Relaxed structures from a DFT study of Mg at the (10-11)[1-210] symmetric tilt grain boundary in hcp Ru

They can include metastable forms and reference structures, such as a clean host or a free molecule. Learned potentials proposed many of the starting structures, and made any amorphous part.

A slab (MgRu139), relaxed in r2SCAN with the first 20 atoms held:
140
Lattice="6.7603 -4.8633 0 6.7603 4.8633 0 0 0 39.89" pbc="T T F"
Ru 7.432 -4.081 17.035
Ru 3.376 0.782 17.035
Ru 6.08 0.782 17.035
Ru 8.784 0.782 17.035
Ru 11.488 0.782 17.035
Ru 6.08 -2.662 18.92
Ru 8.784 -2.662 18.92
Ru 2.024 -0.418 18.92
Ru 4.728 -0.418 18.92
Ru 7.432 -0.418 18.92
Ru 10.136 -0.418 18.92
Ru 12.84 -0.418 18.92
Ru 4.728 2.201 18.92
Ru 7.432 2.201 18.92
Ru 10.136 2.201 18.92
Ru 7.432 -4.086 20.806
Ru 3.376 0.777 20.806
Ru 6.08 0.777 20.806
Ru 8.784 0.777 20.806
Ru 11.488 0.777 20.806
Ru 2.024 -0.716 6.503
Ru 4.728 -0.716 6.503
Ru 7.432 -0.716 6.503
Ru 10.136 -0.716 6.503
Ru 6.08 4.147 6.503
Ru 4.727 -3.374 6.783
Ru 7.431 -3.374 6.783
Ru 3.375 1.49 6.783
Ru 6.079 1.489 6.783
Ru 8.783 1.49 6.783
Ru 3.375 -1.839 8.44
Ru 6.079 -1.839 8.44
Ru 8.783 -1.839 8.439
Ru 4.727 3.024 8.44
Ru 7.431 3.024 8.439
Ru 2.022 0.398 8.764
Ru 4.726 0.398 8.764
Ru 7.43 0.398 8.764
Ru 10.134 0.398 8.764
Ru 12.838 0.398 8.764
Ru 4.727 -2.984 10.515
Ru 7.431 -2.984 10.515
Ru 3.375 1.88 10.515
Ru 6.079 1.88 10.515
Ru 8.783 1.88 10.515
Ru 3.376 -0.74 10.854
Ru 6.08 -0.74 10.854
Ru 8.784 -0.74 10.854
Ru 11.488 -0.74 10.854
Ru 7.432 4.123 10.854
Ru 6.08 -4.108 12.553
Ru 2.024 0.756 12.553
Ru 4.728 0.756 12.553
Ru 7.432 0.756 12.553
Ru 10.136 0.756 12.553
Ru 4.728 -1.864 12.903
Ru 7.432 -1.864 12.903
Ru 10.136 -1.864 12.903
Ru 6.08 2.999 12.903
Ru 8.784 2.999 12.903
Ru 0.671 -0.38 14.626
Ru 3.376 -0.38 14.626
Ru 6.08 -0.38 14.626
Ru 8.784 -0.38 14.626
Ru 11.488 -0.38 14.626
Ru 6.08 -2.996 14.942
Ru 8.784 -2.996 14.942
Ru 4.728 1.867 14.941
Ru 7.432 1.867 14.941
Ru 10.136 1.867 14.942
Ru 4.727 -1.507 16.642
Ru 7.432 -1.507 16.642
Ru 10.136 -1.507 16.642
Ru 6.079 3.356 16.642
Ru 8.783 3.356 16.642
Ru 4.728 -1.508 21.198
Ru 7.431 -1.508 21.198
Ru 10.136 -1.509 21.198
Ru 6.079 3.354 21.199
Ru 8.783 3.354 21.198
Ru 6.08 -2.998 22.898
Ru 8.784 -2.999 22.896
Ru 4.728 1.865 22.898
Ru 7.432 1.864 22.897
Ru 10.136 1.864 22.896
Ru 0.671 -0.382 23.217
Ru 3.375 -0.382 23.217
Ru 6.08 -0.382 23.218
Ru 8.784 -0.382 23.217
Ru 11.488 -0.382 23.217
Ru 4.727 -1.868 24.938
Ru 7.432 -1.868 24.938
Ru 10.137 -1.868 24.939
Ru 6.079 2.995 24.94
Ru 8.782 2.995 24.939
Ru 6.079 -4.112 25.283
Ru 2.023 0.752 25.283
Ru 4.727 0.751 25.285
Ru 7.432 0.751 25.285
Ru 10.135 0.752 25.283
Ru 3.375 -0.741 26.993
Ru 6.08 -0.746 26.998
Ru 8.785 -0.741 26.993
Ru 11.484 -0.739 26.985
Ru 7.435 4.125 26.985
Ru 4.726 -2.981 27.332
Ru 7.432 -2.981 27.332
Ru 3.372 1.876 27.336
Ru 6.08 1.872 27.336
Ru 8.786 1.876 27.337
Ru 4.728 0.378 29.037
Ru 7.431 0.378 29.037
Ru 12.84 0.378 29.027
Ru 2.013 0.398 29.056
Ru 10.145 0.398 29.056
Ru 3.373 -1.856 29.389
Ru 6.079 -1.868 29.388
Ru 8.785 -1.856 29.39
Ru 4.725 2.999 29.373
Ru 7.432 2.999 29.373
Ru 4.744 -3.353 31.112
Ru 7.412 -3.353 31.113
Ru 3.381 1.508 31.124
Ru 6.078 1.514 31.101
Ru 8.776 1.508 31.124
Ru 2.034 -0.727 31.448
Ru 10.124 -0.727 31.448
Ru 6.078 4.143 31.413
Ru 4.748 -0.713 31.456
Ru 7.409 -0.713 31.455
Ru 3.35 -2.298 33.103
Ru 8.808 -2.298 33.102
Ru 4.696 2.637 33.1
Ru 7.461 2.637 33.1
Ru 0.585 0.375 33.396
Ru 3.399 0.38 33.394
Ru 8.759 0.38 33.394
Ru 11.574 0.374 33.396
Ru 6.079 0.536 33.381
Mg 6.078 -2.091 33.716
